Relaxed point defects in Cd2SnGeP4 (I-4)

Each is one defect in a periodic cell, named by the atoms that it adds and removes. Nearby atoms may have rearranged, and its site needn't be the most stable one. Unless it was free, the lattice is the bulk crystal's, which may come from another functional.

Sn in place of one Cd atom (Cd11Ge6P24Sn7, charge +2), relaxed in r2SCAN:
48
Lattice="2.9223 -8.7668 -5.614 2.9223 8.7668 -5.614 8.7668 -2.9223 5.614" pbc="T T T"
Sn 5.842 -0.004 -11.222
Cd 5.893 -2.945 -8.401
Ge 8.76 -0.062 -8.4
Cd 5.788 2.96 -8.404
P 4.291 -4.493 -7.089
P 7.38 -1.359 -7.052
P 4.312 1.344 -7.077
Sn 5.859 -5.826 -5.667
Cd 8.745 -2.963 -5.59
Sn 5.837 -0.002 -5.599
Sn 11.642 0.02 -5.572
Cd 2.934 2.921 -5.618
Cd 8.75 2.918 -5.627
Sn 5.868 5.829 -5.571
P 13.048 -4.307 -4.153
P 7.187 1.546 -4.15
P 4.479 -7.389 -4.147
P 7.152 -4.328 -4.123
P 4.489 -1.553 -4.143
P 10.327 -1.559 -4.146
P 4.506 4.285 -4.143
Cd 8.772 -5.845 -2.813
Ge 5.829 -2.921 -2.811
Ge 11.691 -2.874 -2.802
Cd 2.959 0.038 -2.829
Cd 8.74 -0.008 -2.811
Ge 5.852 2.908 -2.815
Ge 11.626 2.931 -2.834
Cd 8.746 5.795 -2.819
P 10.312 -10.122 -1.457
P 7.214 -7.433 -1.494
P 4.444 -4.255 -1.482
P 10.335 -4.268 -1.507
P 1.373 -1.557 -1.464
P 7.213 -1.592 -1.474
P 4.487 1.574 -1.461
P 10.319 1.559 -1.486
P 7.209 4.253 -1.458
Sn 8.759 2.88 -0.051
Cd 11.687 -5.828 -0.009
Sn 8.782 -2.924 -0.043
Cd 5.876 0.002 0.004
P 7.419 -4.45 1.431
P 10.123 -1.394 1.446
P 10.092 -7.183 1.464
P 4.283 -1.368 1.479
P 7.449 1.371 1.492
Ge 8.827 -0.011 2.78
